Relaxed structures from a DFT study of a Si vacancy near the interface of SiO2 on the polar faces of 4H-SiC

They can include metastable forms and reference structures, such as a clean host or a free molecule. Learned potentials proposed many of the starting structures, and made any amorphous part.

A periodic cell (C182H16O126Si239, charge -4), relaxed in HSE06:
563
Lattice="10.6704 11.089 0 -11.524 11.089 0 -0.8096 0.6209 25.9901" pbc="T T T"
C 4.059 4.634 0.517
C 3.634 15.719 0.518
C 3.164 7.624 0.64
C 2.743 18.71 0.635
C 0.969 5.3 0.738
C -4.944 6.861 0.719
C 6.151 6.862 0.707
C -2.827 9.033 0.719
C 8.275 9.032 0.703
C 7.538 12.134 0.742
C -6.589 12.721 0.664
C 4.512 12.72 0.664
C 0.543 16.388 0.73
C 1.888 2.384 0.764
C -1.081 3.056 0.794
C -1.916 6.066 0.821
C 0.179 8.29 0.821
C -5.795 9.817 0.799
C 5.302 9.815 0.782
C -8.781 10.56 0.77
C 2.316 10.56 0.777
C -0.675 11.204 0.786
C 10.423 11.201 0.769
C -3.563 12.137 0.753
C 1.46 13.47 0.78
C -1.51 14.144 0.808
C -4.491 14.981 0.797
C 6.606 14.976 0.798
C -2.34 17.159 0.814
C -0.246 19.381 0.799
Si 2.75 5.85 1.193
Si 2.322 16.94 1.195
Si -4.07 10.329 1.298
Si 7.035 10.32 1.294
Si -7.903 13.985 1.258
Si 3.203 13.982 1.258
Si -5.786 16.223 1.318
Si 5.311 16.213 1.318
Si 0.607 3.575 1.407
Si -2.358 4.314 1.414
Si -3.245 7.319 1.369
Si -6.228 8.086 1.358
Si 4.878 8.087 1.352
Si 1.893 8.818 1.364
Si -1.118 9.501 1.4
Si -7.073 11.041 1.389
Si 4.04 11.039 1.385
Si -10.072 11.753 1.402
Si 1.033 11.752 1.405
Si -4.929 13.269 1.376
Si 6.18 13.258 1.382
Si 0.182 14.674 1.412
Si -2.788 15.42 1.42
Si -0.65 17.68 1.449
Si -3.67 18.417 1.369
Si 1.459 19.904 1.366
Si -1.54 20.588 1.42
Si -0.228 6.581 1.455
Si 9.21 12.449 1.518
Si -1.895 12.46 1.523
C 2.75 5.843 3.134
C 2.33 16.926 3.133
C -3.222 7.32 3.244
C -6.221 8.072 3.23
C 4.872 8.072 3.225
C 1.902 8.805 3.244
C -4.067 10.314 3.206
C 7.032 10.305 3.181
C -7.905 13.986 3.173
C 3.198 13.983 3.175
C -5.797 16.203 3.207
C 5.304 16.197 3.209
C -3.657 18.414 3.222
C 1.479 19.884 3.223
C 0.62 3.612 3.274
C -2.361 4.354 3.277
C -0.224 6.573 3.302
C -1.102 9.523 3.274
C -7.07 11.035 3.258
C 4.036 11.035 3.253
C -10.062 11.764 3.252
C 1.04 11.755 3.275
C -1.924 12.48 3.35
C 9.185 12.48 3.327
C -4.932 13.242 3.253
C 6.173 13.234 3.256
C 0.193 14.698 3.278
C -2.787 15.453 3.282
C -0.635 17.659 3.277
C -1.525 20.608 3.264
Si 2.339 4.122 3.834
Si 4.45 6.344 3.836
Si -4.511 8.57 3.849
Si 6.606 8.577 3.845
Si 1.916 15.216 3.835
Si 4.02 17.429 3.837
Si 0.207 1.88 3.935
Si -0.652 4.838 3.906
Si -3.656 5.59 3.868
Si 1.497 7.07 3.862
Si -1.517 7.803 3.9
Si -7.515 9.303 3.894
Si 3.611 9.306 3.877
Si 0.618 10.025 3.893
Si -2.377 10.755 3.914
Si -5.366 11.52 3.879
Si 5.764 11.502 3.89
Si -8.362 12.259 3.885
Si 2.762 12.264 3.871
Si -0.216 12.989 3.937
Si -3.228 13.735 3.909
Si 7.887 13.702 3.921
Si -6.22 14.482 3.858
Si 4.891 14.467 3.86
Si -1.076 15.957 3.921
Si -4.08 16.708 3.883
Si 1.062 18.169 3.862
Si -1.94 18.896 3.948
Si 0.187 21.113 3.946
Si 8.731 10.745 3.965
C 2.342 4.131 5.74
C 4.445 6.344 5.734
C -4.492 8.566 5.743
C 6.582 8.565 5.734
C -10.284 10.084 5.705
C 8.581 10.886 5.717
C 1.922 15.209 5.741
C 4.032 17.427 5.736
C 1.071 18.158 5.747
C -1.987 18.701 5.701
C 0.2 1.9 5.799
C -2.8 2.67 5.79
C -0.653 4.855 5.78
C -3.657 5.611 5.755
C 1.492 7.073 5.754
C -1.509 7.808 5.779
C -7.454 9.282 5.776
C 3.599 9.302 5.767
C 0.619 10.024 5.783
C -2.375 10.755 5.789
C -5.356 11.508 5.764
C 5.699 11.502 5.771
C -8.327 12.294 5.775
C 2.74 12.262 5.768
C -0.227 12.971 5.806
C -3.23 13.723 5.783
C -6.216 14.473 5.752
C 4.888 14.467 5.754
C -1.059 15.904 5.787
C -4.117 16.671 5.763
Si -3.611 18.435 6.344
Si 0.636 3.609 6.379
Si -2.373 4.367 6.377
Si 2.764 5.841 6.383
Si -0.213 6.574 6.373
Si -3.231 7.331 6.365
Si -6.204 8.065 6.373
Si 4.901 8.072 6.366
Si 1.91 8.794 6.391
Si -1.088 9.532 6.402
Si -4.089 10.28 6.397
Si 7.059 10.288 6.379
Si -7.08 11.021 6.385
Si 4.027 11.029 6.393
Si -10.057 11.706 6.384
Si 1.05 11.753 6.407
Si 9.141 12.43 6.37
Si -1.95 12.49 6.388
Si -4.944 13.231 6.378
Si 6.172 13.211 6.374
Si -7.909 13.983 6.389
Si 3.187 13.981 6.387
Si 0.215 14.709 6.383
Si -2.793 15.472 6.369
Si -5.798 16.198 6.362
Si 5.302 16.198 6.361
Si 2.324 16.944 6.378
Si -0.678 17.705 6.352
Si 1.444 19.92 6.369
C -3.233 7.335 8.243
C -5.804 16.203 8.25
C 5.302 16.2 8.247
C -0.635 17.67 8.246
C -3.665 18.424 8.237
C 0.645 3.629 8.261
C -2.365 4.365 8.259
C 2.758 5.843 8.284
C -0.211 6.584 8.251
C -6.205 8.06 8.272
C 4.885 8.066 8.267
C -9.187 8.796 8.28
C 1.906 8.797 8.284
C -1.087 9.537 8.288
C -4.084 10.282 8.291
C 7.009 10.28 8.29
C -7.066 11.021 8.29
C 4.027 11.019 8.294
C -10.045 11.762 8.294
C 1.051 11.757 8.298
C -1.949 12.482 8.262
C 9.15 12.483 8.259
C -4.946 13.219 8.263
C 6.156 13.213 8.264
C -7.912 13.981 8.292
C 3.188 13.973 8.289
C 0.223 14.712 8.264
C -2.793 15.451 8.255
C 2.334 16.93 8.281
C -1.512 20.626 8.493
Si -1.058 3.088 8.838
Si -1.934 6.113 8.824
Si -1.485 14.205 8.841
Si 6.568 14.94 8.829
Si -4.531 14.955 8.828
Si -2.355 17.229 8.811
Si 1.053 5.339 8.905
Si -4.935 6.831 8.885
Si -7.922 7.577 8.903
Si 3.196 7.566 8.91
Si 0.199 8.3 8.898
Si -2.804 9.048 8.9
Si -5.798 9.785 8.914
Si 5.325 9.787 8.91
Si -8.786 10.517 8.901
Si 2.334 10.523 8.914
Si -0.666 11.27 8.905
Si -3.654 12.012 8.909
Si 7.462 11.992 8.901
Si -6.649 12.739 8.93
Si 4.463 12.738 8.931
Si -9.62 13.473 8.912
Si 1.484 13.492 8.921
Si -7.489 15.697 8.914
Si 3.604 15.7 8.909
Si 0.616 16.449 8.896
Si -5.343 17.929 8.875
Si -0.26 19.422 8.872
Si -3.184 20.15 8.874
Si -1.101 22.312 8.881
C -1.045 3.102 10.708
C -1.934 6.125 10.675
C -1.472 14.184 10.708
C -4.541 14.938 10.685
C 6.557 14.936 10.685
C -2.36 17.215 10.673
C 1.052 5.344 10.82
C -4.928 6.829 10.787
C -7.897 7.564 10.821
C 3.191 7.567 10.821
C 0.193 8.296 10.792
C -2.803 9.047 10.798
C -5.789 9.784 10.826
C 5.301 9.785 10.826
C -8.773 10.523 10.807
C 2.324 10.523 10.807
C -11.758 11.311 10.816
C -0.67 11.275 10.8
C -3.647 12.013 10.825
C 7.454 12.01 10.828
C -9.613 13.504 10.831
C 1.483 13.494 10.831
C -7.487 15.699 10.826
C 3.614 15.696 10.822
C 0.629 16.423 10.817
C -5.364 17.916 10.784
C -0.205 19.357 10.808
C -3.265 20.125 10.814
C -6.645 12.739 10.868
C 4.454 12.738 10.868
Si -2.362 4.352 11.082
Si -2.79 15.456 11.08
Si -1.511 20.631 11.304
Si -1.501 1.425 11.443
Si 0.603 3.618 11.444
Si -5.325 5.09 11.379
Si 2.764 5.843 11.444
Si -0.257 6.56 11.388
Si -3.215 7.299 11.38
Si -9.205 8.792 11.412
Si 1.898 8.798 11.411
Si -1.085 9.543 11.387
Si -4.082 10.282 11.43
Si 7.021 10.272 11.432
Si -10.061 11.768 11.402
Si 1.045 11.764 11.402
Si -1.939 12.52 11.442
Si 6.186 13.246 11.438
Si -4.922 13.257 11.439
Si 0.178 14.713 11.444
Si -5.754 16.186 11.377
Si 2.336 16.933 11.439
Si -0.676 17.655 11.386
Si -3.646 18.398 11.377
Si -6.199 8.058 11.452
Si 4.905 8.061 11.45
Si -7.086 10.997 11.469
Si 4.024 10.996 11.47
Si -7.927 13.99 11.488
Si 3.177 13.989 11.488
C -2.361 4.34 12.81
C -2.786 15.425 12.808
C -1.509 20.647 13.232
C -5.281 5.082 13.267
C -0.285 6.531 13.294
C -3.197 7.27 13.28
C -9.214 8.797 13.298
C 1.877 8.794 13.291
C -1.082 9.557 13.262
C -4.078 10.28 13.325
C 7.015 10.283 13.333
C -10.043 11.769 13.271
C 1.047 11.765 13.265
C -5.707 16.169 13.266
C -0.713 17.613 13.299
C -3.625 18.351 13.285
C -1.519 1.457 13.437
C 0.563 3.626 13.41
C 2.784 5.858 13.355
C -6.179 8.055 13.405
C 4.918 8.054 13.405
C -7.076 10.981 13.403
C 4.018 10.981 13.403
C -1.943 12.54 13.426
C -4.904 13.267 13.378
C 6.192 13.268 13.38
C 0.136 14.713 13.408
C 2.357 16.946 13.353
C -7.942 14.01 13.463
C 3.155 14.01 13.46
Si -0.905 4.79 13.834
Si -3.46 5.436 13.783
Si -1.502 7.811 13.835
Si -1.333 15.884 13.835
Si -3.884 16.527 13.782
Si -1.925 18.911 13.82
Si -2.741 2.878 13.864
Si -6.547 6.298 13.91
Si 4.555 6.298 13.909
Si 1.421 7.069 13.885
Si -4.437 8.526 13.949
Si 6.668 8.526 13.949
Si -10.49 10.043 13.863
Si 0.617 10.044 13.874
Si -2.37 10.776 13.918
Si 8.735 10.77 13.907
Si -3.17 13.971 13.862
Si -6.178 14.504 13.949
Si 4.921 14.502 13.948
Si 0.99 18.162 13.882
Si 0.221 1.869 13.984
Si 2.246 4.193 14.03
Si -7.545 9.217 14.025
Si 3.558 9.215 14.021
Si -5.357 11.52 13.953
Si 5.746 11.519 13.956
Si -8.366 12.234 13.957
Si 2.734 12.236 13.953
Si -0.206 12.964 13.983
Si 1.819 15.286 14.028
C -2.38 4.411 15.125
C -2.807 15.485 15.125
H 1.263 7.14 15.334
H 0.845 18.222 15.334
O -6.312 6.161 15.548
O 4.783 6.16 15.547
O -1.558 7.942 15.471
O -10.43 10.208 15.521
O 0.668 10.209 15.525
O 8.739 10.512 15.549
O -1.979 19.032 15.461
O -4.107 8.562 15.587
O 6.992 8.561 15.59
O 3.322 8.943 15.649
O -2.363 10.513 15.554
O -5.453 11.535 15.579
O 5.625 11.542 15.581
O -8.568 12.115 15.595
O 2.52 12.119 15.589
O -6.017 14.714 15.588
O 5.077 14.715 15.587
O 0.424 1.656 15.656
O 1.998 4.486 15.656
O -7.76 8.945 15.657
O -0.009 12.741 15.652
O 1.573 15.568 15.656
Si -2.611 9.002 16.109
Si -3.03 20.09 16.101
H -2.397 4.456 16.21
Si -9.998 11.626 16.2
Si 1.097 11.63 16.204
H -2.825 15.523 16.21
Si -6.343 16.001 16.504
Si 4.753 16.001 16.505
H -0.71 1.741 17.059
Si 2.402 5.137 17.084
O 2.441 6.752 17.097
Si -8.024 8.247 17.103
Si 3.072 8.248 17.1
Si -5.314 11.845 17.136
Si 5.782 11.85 17.135
H -1.139 12.84 17.067
Si 1.975 16.225 17.083
O 2.017 17.839 17.097
O -4.085 12.868 17.337
O 7.013 12.873 17.331
O -7.643 15.665 17.407
O 3.453 15.664 17.408
O -4.833 5.272 17.647
O -5.259 16.363 17.646
O -2.351 8.945 17.681
O -6.645 12.563 17.736
O 4.452 12.569 17.738
O -2.772 20.031 17.676
O -6.573 8.188 17.806
O 4.526 8.195 17.794
O -9.877 11.486 17.808
O 1.217 11.489 17.81
O -1.082 1.557 17.933
O -5.049 10.417 17.869
O 6.05 10.423 17.869
O -1.512 12.645 17.937
O -9.02 9.09 18.066
O 2.077 9.094 18.063
O 1.509 4.597 18.323
O 1.08 15.684 18.321
Si -2.92 13.246 18.385
Si 8.179 13.247 18.379
O -2.389 3.78 18.518
O -2.818 14.867 18.522
Si -5.531 9.077 18.64
Si 5.569 9.08 18.633
O -2.159 6.482 18.712
O -2.587 17.57 18.712
Si -2.714 7.993 18.925
Si -9.622 10.32 18.926
Si 1.475 10.321 18.928
Si -3.139 19.083 18.919
O -4.323 8.082 19.041
O -4.749 19.173 19.035
Si -6.982 13.312 19.134
Si 4.114 13.313 19.137
Si -5.233 5.042 19.237
Si -5.659 16.131 19.235
O -8.542 13.699 19.277
O 2.552 13.696 19.276
O -6.056 14.58 19.417
O 5.036 14.583 19.425
Si -2.414 5.075 19.487
Si -2.842 16.165 19.489
Si 1.881 3.722 19.646
Si 1.452 14.809 19.645
H -6.275 5.948 19.709
O 0.07 10.021 19.657
H -6.705 17.033 19.707
O -0.354 21.11 19.66
O -3.342 12.544 19.781
O 7.755 12.545 19.774
O -6.236 9.56 19.997
O 4.855 9.557 19.987
O -3.891 5.234 20.125
O -8.585 10.665 20.148
O 2.509 10.664 20.149
O -4.32 16.323 20.127
O 0.522 3.022 20.178
O 0.092 14.111 20.177
O -2.477 19.687 20.248
O -2.052 8.599 20.251
O -6.567 12.257 20.272
O 4.527 12.255 20.273
O -1.324 4.856 20.651
Si -7.041 10.774 20.67
Si 4.056 10.77 20.667
O -1.754 15.943 20.654
Si -1.005 9.685 20.816
Si -1.432 20.773 20.816
O 2.433 4.662 20.872
O 2.008 15.748 20.871
Si -0.517 3.603 21.291
O -1.849 10.973 21.31
O 9.248 10.974 21.303
Si 8.246 12.249 21.279
Si -2.849 12.25 21.285
Si -0.943 14.692 21.293
O -1.553 2.458 21.722
O -1.976 13.546 21.73
O 1.049 6.69 21.764
O 0.627 17.777 21.762
O -0.242 9 22.065
O -0.669 20.085 22.064
Si 1.66 5.245 22.183
O -6.579 10.698 22.217
O 4.517 10.691 22.213
O -4.177 12.029 22.2
O 6.915 12.029 22.189
Si 1.236 16.332 22.182
O 0.418 4.212 22.481
O -0.005 15.299 22.481
Si 0.195 7.625 22.776
Si -0.228 18.712 22.774
Si -5.474 11.539 23.076
Si 5.624 11.533 23.071
O -1.126 6.785 23.226
O -1.546 17.867 23.221
O 2.538 5.492 23.51
O 2.118 16.576 23.508
O -6.297 12.673 23.84
O 4.791 12.665 23.83
O 1.152 7.918 24.044
O 0.735 19 24.039
O -2.253 4.455 24.114
O -2.681 15.538 24.119
O -7.416 14.788 24.24
O 3.69 14.786 24.241
O -1.349 2.027 24.326
O -6.027 5.999 24.324
O -7.16 8.192 24.282
O 3.927 8.186 24.28
O -4.428 8.254 24.307
O -8.73 10.112 24.344
O 2.364 10.114 24.346
O -4.927 10.655 24.291
O 6.169 10.652 24.284
O -11.098 11.259 24.342
O -1.773 13.118 24.339
O -6.457 17.088 24.316
O -4.86 19.343 24.292
O -2.818 21.473 24.338
O -2.389 10.381 24.361
O -0.002 11.26 24.355
O -8.886 12.66 24.375
O 2.208 12.666 24.385
Si -1.507 5.87 24.503
Si -1.931 16.958 24.501
Si -7.845 16.263 24.634
Si 3.255 16.259 24.635
Si 5.312 7.518 24.844
Si -8.655 8.564 24.791
Si 2.439 8.564 24.791
Si -7.445 13.294 24.778
Si 3.658 13.292 24.778
Si -5.785 7.518 24.851
Si -3.786 9.678 24.863
Si 7.316 9.677 24.857
Si -9.603 11.321 24.931
Si 1.498 11.324 24.934
Si -1.466 11.632 24.923
Si 9.63 11.627 24.916
Si -2.298 3.118 25.075
Si -2.725 14.211 25.084
O -0.095 5.684 25.311
O -0.519 16.75 25.303
O -2.552 6.753 25.374
O -4.075 13.23 25.363
O 7.014 13.243 25.351
O -2.983 17.834 25.365
H 0.999 3.026 25.661
H -0.652 8.866 25.717
H -6.638 10.449 25.698
H 4.45 10.445 25.681
H 0.569 14.099 25.676
H -5.267 15.591 25.694
H 5.828 15.578 25.695
H -1.079 19.965 25.696
